Relaxed crystal structures

BaMg5As4 (P-3m1), relaxed in r2SCAN+rVV10:
{"group": "P-3m1", "cell": {"a": 4.361, "c": 14.446}, "sites": [["Ba", "1a", 0, 0, 0], ["Mg", "1b", 0, 0, 0.5], ["Mg", "2d", "1/3", "2/3", 0.2049], ["Mg", "2d", "1/3", "2/3", 0.6627], ["As", "2d", "1/3", "2/3", 0.3935], ["As", "2d", "1/3", "2/3", 0.851]]}
